Relaxed surfaces of Ni20Ti3B6 (Fm-3m)

Miller indices refer to the conventional cell with roughly a = 10.5 Å. A slab's termination, or an adsorbate's site, needn't be the most stable one. Unless it was free, the lattice is the bulk crystal's, which may come from another functional.

A (111) slab (12 B, 40 Ni and 6 Ti atoms), relaxed in r2SCAN:
58
Lattice="7.3745 0 0 -3.6872 6.3865 0 0 0 25.3326" pbc="T T F"
Ni -1.717 3.266 7.485
Ni 1.717 3.266 7.485
Ni 0 6.241 7.485
Ni 1.291 0.746 7.591
Ni 6.083 0.746 7.591
Ni 3.687 4.895 7.591
B 0 2.278 7.989
B -1.715 5.248 7.989
B 1.715 5.248 7.989
Ti 3.687 2.129 8.252
Ni 0 4.258 8.806
Ti 0 0 9.606
Ni 2.507 0.007 9.652
Ni 4.868 0.007 9.652
Ni 1.26 2.167 9.652
Ni 6.115 2.167 9.652
Ni 2.44 4.212 9.652
Ni 4.934 4.212 9.652
Ni 3.687 2.129 10.588
Ti 0 4.258 11.18
B 1.971 1.138 11.278
B 5.404 1.138 11.278
B 3.687 4.111 11.278
Ni 0 1.454 11.711
Ni -2.428 5.66 11.711
Ni 2.428 5.66 11.711
Ni 3.687 0.132 11.962
Ni 1.958 3.127 11.962
Ni 5.417 3.127 11.962
Ni 1.958 1.13 13.371
Ni 5.417 1.13 13.371
Ni 3.687 4.126 13.371
Ni 0 2.804 13.622
Ni -1.259 4.985 13.622
Ni 1.259 4.985 13.622
B 3.687 0.147 14.054
B 1.971 3.12 14.054
B 5.404 3.12 14.054
Ti 0 0 14.152
Ni 3.687 2.129 14.745
Ni 2.44 0.045 15.681
Ni 4.934 0.045 15.681
Ni 1.26 2.091 15.681
Ni 6.115 2.091 15.681
Ti 0 4.258 15.727
Ni 2.507 4.25 15.681
Ni 4.868 4.25 15.681
Ni 0 0 16.527
Ti 3.687 2.129 17.08
B 0 1.98 17.343
B -1.972 5.396 17.343
B 1.972 5.396 17.343
Ni -1.291 3.512 17.742
Ni 1.291 3.512 17.742
Ni 0 5.749 17.742
Ni 1.717 0.991 17.848
Ni 5.657 0.991 17.848
Ni 3.687 4.404 17.848

A (100) slab (12 B, 40 Ni and 6 Ti atoms), relaxed in r2SCAN:
58
Lattice="7.3745 0 0 0 7.3745 0 0 0 25.5073" pbc="T T F"
B 0 0 7.741
Ti 3.687 0 7.917
Ni 1.358 1.253 8.32
Ni 6.016 1.253 8.32
Ni 1.358 6.122 8.32
Ni 6.016 6.122 8.32
Ni 1.861 3.687 8.933
Ni 5.513 3.687 8.933
Ni 3.687 2.054 8.987
Ni 3.687 5.321 8.987
Ti 0 0 10.119
B 1.972 2.003 10.121
B 5.402 2.003 10.121
Ni 0 2.508 10.131
Ni 0 4.867 10.131
B 1.972 5.371 10.121
B 5.402 5.371 10.121
Ni 2.527 0 10.171
Ni 4.847 0 10.171
Ni 3.687 1.956 11.409
Ni 1.967 3.687 11.377
Ni 5.408 3.687 11.377
Ni 3.687 5.419 11.409
Ni 1.253 1.273 11.907
Ni 6.121 1.273 11.907
Ni 1.253 6.101 11.907
Ni 6.121 6.101 11.907
B 3.687 3.687 12.583
Ti 0 3.687 12.747
Ti 3.687 0 12.761
B 0 0 12.924
Ni 2.434 2.414 13.6
Ni 4.94 2.414 13.6
Ni 2.434 4.96 13.6
Ni 4.94 4.96 13.6
Ni 1.72 0 14.131
Ni 5.654 0 14.131
Ni 0 1.731 14.099
Ni 0 5.643 14.099
Ni 1.16 3.687 15.336
Ni 6.214 3.687 15.336
Ni 3.687 1.179 15.376
B 1.715 1.684 15.386
B 5.659 1.684 15.386
Ti 3.687 3.687 15.389
B 1.715 5.691 15.386
B 5.659 5.691 15.386
Ni 3.687 6.195 15.376
Ni 0 1.634 16.521
Ni 0 5.741 16.521
Ni 1.826 0 16.575
Ni 5.549 0 16.575
Ni 2.329 2.434 17.188
Ni 5.045 2.434 17.188
Ni 2.329 4.94 17.188
Ni 5.045 4.94 17.188
Ti 0 3.687 17.591
B 3.687 3.687 17.766

A (110) slab (18 B, 60 Ni and 9 Ti atoms), relaxed in r2SCAN with the first 29 atoms held:
87
Lattice="7.3745 0 0 0 10.4291 0 0 0 24.5948" pbc="T T F"
Ni 3.687 5.215 11.037
Ni 1.26 1.782 11.13
Ni 6.114 1.782 11.13
Ni 1.26 8.647 11.13
Ni 6.114 8.647 11.13
Ni 0 3.994 11.597
B 1.71 5.215 11.58
B 5.665 5.215 11.58
Ni 0 6.435 11.597
B 1.977 0 11.848
B 5.397 0 11.848
Ni 3.687 1.221 11.831
Ni 3.687 9.208 11.831
Ni 2.427 3.432 12.297
Ni 4.947 3.432 12.297
Ni 2.427 6.997 12.297
Ni 4.947 6.997 12.297
Ni 0 0 12.391
Ni 1.961 1.221 13.558
Ni 5.414 1.221 13.558
B 3.687 2.418 13.558
Ti 0 2.607 13.558
Ni 1.167 5.215 13.558
Ti 3.687 5.215 13.558
Ni 6.208 5.215 13.558
Ti 0 7.822 13.558
B 3.687 8.011 13.558
Ni 1.961 9.208 13.558
Ni 5.414 9.208 13.558
Ni 0 0 7.468
Ni 2.499 3.524 7.589
Ni 4.875 3.524 7.589
Ni 2.499 6.905 7.589
Ni 4.875 6.905 7.589
Ni 3.687 1.226 7.899
Ni 3.687 9.203 7.899
B 1.991 0 7.98
B 5.383 0 7.98
Ni 0 3.971 8.16
B 1.615 5.215 8.19
B 5.76 5.215 8.19
Ni 0 6.458 8.16
Ni 1.303 1.787 8.577
Ni 6.072 1.787 8.577
Ni 1.303 8.642 8.577
Ni 6.072 8.642 8.577
Ni 3.687 5.215 8.688
Ti 0 0 9.845
Ti 3.687 2.609 9.817
B 0 2.788 9.836
B 0 7.641 9.836
Ti 3.687 7.82 9.817
Ni 2.522 0 9.899
Ni 4.852 0 9.899
Ni 1.721 3.993 9.894
Ni 5.654 3.993 9.894
Ni 1.721 6.436 9.894
Ni 5.654 6.436 9.894
Ni 0 0 14.769
Ni 2.436 3.416 14.829
Ni 4.939 3.416 14.829
Ni 2.436 7.013 14.829
Ni 4.939 7.013 14.829
B 1.977 0 15.26
B 5.397 0 15.26
Ni 3.687 1.227 15.258
Ni 3.687 9.202 15.258
Ni 0 4.004 15.419
Ni 0 6.425 15.419
B 1.746 5.215 15.541
B 5.629 5.215 15.541
Ni 1.28 1.787 16.127
Ni 6.094 1.787 16.127
Ni 1.28 8.642 16.127
Ni 6.094 8.642 16.127
Ni 3.687 5.215 16.291
Ti 3.687 2.723 17.028
Ti 3.687 7.706 17.028
Ni 2.533 0 17.147
Ni 4.841 0 17.147
B 0 2.887 17.108
B 0 7.542 17.108
Ti 0 0 17.202
Ni 1.622 4.012 17.182
Ni 5.752 4.012 17.182
Ni 1.622 6.417 17.182
Ni 5.752 6.417 17.182

A (311) slab (24 B, 80 Ni and 12 Ti atoms), relaxed in r2SCAN:
116
Lattice="7.3745 0 0 -3.6872 12.2292 0 0 0 26.5417" pbc="T T F"
Ni 0 0.077 7.503
Ni 2.445 7.567 7.543
Ni 4.929 7.567 7.543
Ni 3.687 3.082 7.641
Ni -1.218 11.454 7.602
Ni 1.218 11.454 7.602
B 1.799 3.721 7.835
B 5.576 3.721 7.835
Ti 3.687 10.012 7.949
B 0 9.904 8.028
Ni 1.713 1.698 8.091
Ni 5.662 1.698 8.091
Ni 0 7.861 8.247
Ti 3.687 5.589 8.396
Ni -1.187 5.499 8.512
Ni 1.187 5.499 8.512
Ni 0 3.327 8.661
Ni -1.687 9.426 9.041
Ni 1.687 9.426 9.041
B 0 1.227 9.172
Ti 3.687 1.08 9.315
B -1.684 7.353 9.334
B 1.684 7.353 9.334
Ni 3.687 7.838 9.625
Ni -2.405 11.855 9.559
Ni 2.405 11.855 9.559
Ni 2.448 3.672 9.676
Ni 4.927 3.672 9.676
Ni 0 10.979 9.812
Ni 0 6.789 10.453
Ni 1.256 1.904 10.636
Ni 6.118 1.904 10.636
Ni 2.438 5.941 10.648
Ni 4.937 5.941 10.648
Ni 3.687 9.956 10.627
Ti 0 4.438 10.868
B -1.71 10.448 10.887
B 1.71 10.448 10.887
B 3.687 4.379 11.131
Ni -1.72 8.362 11.221
Ni 1.72 8.362 11.221
Ni 3.687 2.282 11.432
Ti 0 0.013 11.723
Ni 2.522 0.004 11.726
Ni 4.853 0.004 11.726
Ni 0 9.932 11.993
Ni 1.953 3.851 12.161
Ni 5.421 3.851 12.161
B 0 7.848 12.302
Ti 3.687 7.773 12.449
B 1.97 1.786 12.55
B 5.405 1.786 12.55
Ni -1.262 6.279 12.657
Ni 1.262 6.279 12.657
Ni 0 2.279 12.795
Ni -2.428 10.335 12.788
Ni 2.428 10.335 12.788
Ni 3.687 5.415 12.896
Ni 3.687 1.255 13.645
Ni 0 4.391 13.746
Ni -1.259 8.564 13.754
Ni 1.259 8.564 13.754
Ni 1.262 0.391 13.884
Ni 6.112 0.391 13.884
B 1.97 4.884 13.992
B 5.405 4.884 13.992
Ti 0 11.126 14.093
B 3.687 11.052 14.24
Ni 1.953 2.819 14.381
Ni 5.421 2.819 14.381
Ni 3.687 8.968 14.549
Ti 0 6.658 14.818
Ni 2.522 6.667 14.815
Ni 4.853 6.667 14.815
Ni 3.687 4.388 15.109
Ni -1.967 10.538 15.321
Ni 1.967 10.538 15.321
B 3.687 2.291 15.411
Ti 0 2.232 15.674
B -1.977 8.451 15.655
B 1.977 8.451 15.655
Ni 2.438 0.73 15.894
Ni 4.937 0.73 15.894
Ni -1.256 4.766 15.906
Ni 1.256 4.766 15.906
Ni 0 8.944 15.915
Ni 3.687 12.111 16.089
Ni 3.687 7.92 16.73
Ni 2.448 2.998 16.866
Ni 4.927 2.998 16.866
Ni 0 11.062 16.916
Ni -1.283 7.045 16.983
Ni 1.283 7.045 16.983
Ti 3.687 5.59 17.227
B -2.003 11.547 17.207
B 2.003 11.547 17.207
B 0 5.444 17.369
Ni -2.001 9.474 17.5
Ni 2.001 9.474 17.5
Ni 0 3.343 17.881
Ni 1.187 1.171 18.03
Ni 6.187 1.171 18.03
Ti 3.687 1.081 18.146
Ni 3.687 11.039 18.295
Ni 1.713 4.972 18.451
Ni 5.662 4.972 18.451
B 3.687 8.995 18.514
Ti 0 8.888 18.593
B 1.799 2.949 18.707
B 5.576 2.949 18.707
Ni 3.687 3.588 18.901
Ni 2.469 7.445 18.939
Ni 4.905 7.445 18.939
Ni 0 6.594 19.039
Ni -1.242 11.332 18.999
Ni 1.242 11.332 18.999
